Relaxed point defects in Al3Ni2 (P-3m1)

Each is one defect in a periodic cell, named by the atoms that it adds and removes. Nearby atoms may have rearranged, and its site needn't be the most stable one. Unless it was free, the lattice is the bulk crystal's, which may come from another functional.

One interstitial H atom (Al9HNi6), relaxed in r2SCAN with the lattice free:
16
Lattice="0.0206 -0.0119 4.8845 6.0247 3.4951 0.0171 -6.0101 3.47 -0.0341" pbc="T T T"
Al -2.048 3.496 0.052
Ni -0.035 2.333 0.682
Ni 3.95 2.359 0.723
Ni 1.949 5.834 0.706
Al 1.917 1.206 1.664
Al -0.051 4.667 1.69
Al 3.96 4.676 1.707
Al -0.067 2.352 3.142
H -3.024 4.059 3.136
Al 4.018 2.404 3.169
Al 1.944 5.753 3.152
Ni 1.981 1.17 4.133
Ni -0.046 4.654 4.151
Ni 3.974 4.678 4.168
Al 1.975 3.509 4.881
Al 5.976 3.5 4.898
